Relaxed crystal structures

CaCd2P2 (P-3m1), relaxed in BEEF-vdW:
{"group": "P-3m1", "cell": {"a": 4.334, "c": 7.107}, "sites": [["Ca", "1a", 0, 0, 0], ["Cd", "2d", "1/3", "2/3", 0.6373], ["P", "2d", "1/3", "2/3", 0.2378]]}

CaMgZnN2 (P3m1), relaxed in BEEF-vdW:
{"group": "P3m1", "cell": {"a": 3.527, "c": 6.091}, "sites": [["Ca", "1a", 0, 0, 0], ["Mg", "1b", "1/3", "2/3", 0.6315], ["Zn", "1c", "2/3", "1/3", 0.3547], ["N", "1b", "1/3", "2/3", 0.259], ["N", "1c", "2/3", "1/3", 0.7361]]}

CaAgN (P4/mmm), relaxed in r2SCAN:
{"group": "P4/mmm", "cell": {"a": 3.501, "c": 4.194}, "sites": [["N", "1a", 0, 0, 0], ["Ag", "1b", 0, 0, 0.5], ["Ca", "1c", 0.5, 0.5, 0]]}

CaZnNH (P3m1), relaxed in r2SCAN:
{"group": "P3m1", "cell": {"a": 3.402, "c": 5.065}, "sites": [["Ca", "1a", 0, 0, 0], ["N", "1b", "1/3", "2/3", 0.26], ["Zn", "1c", "2/3", "1/3", 0.4197], ["H", "1c", "2/3", "1/3", 0.7488]]}
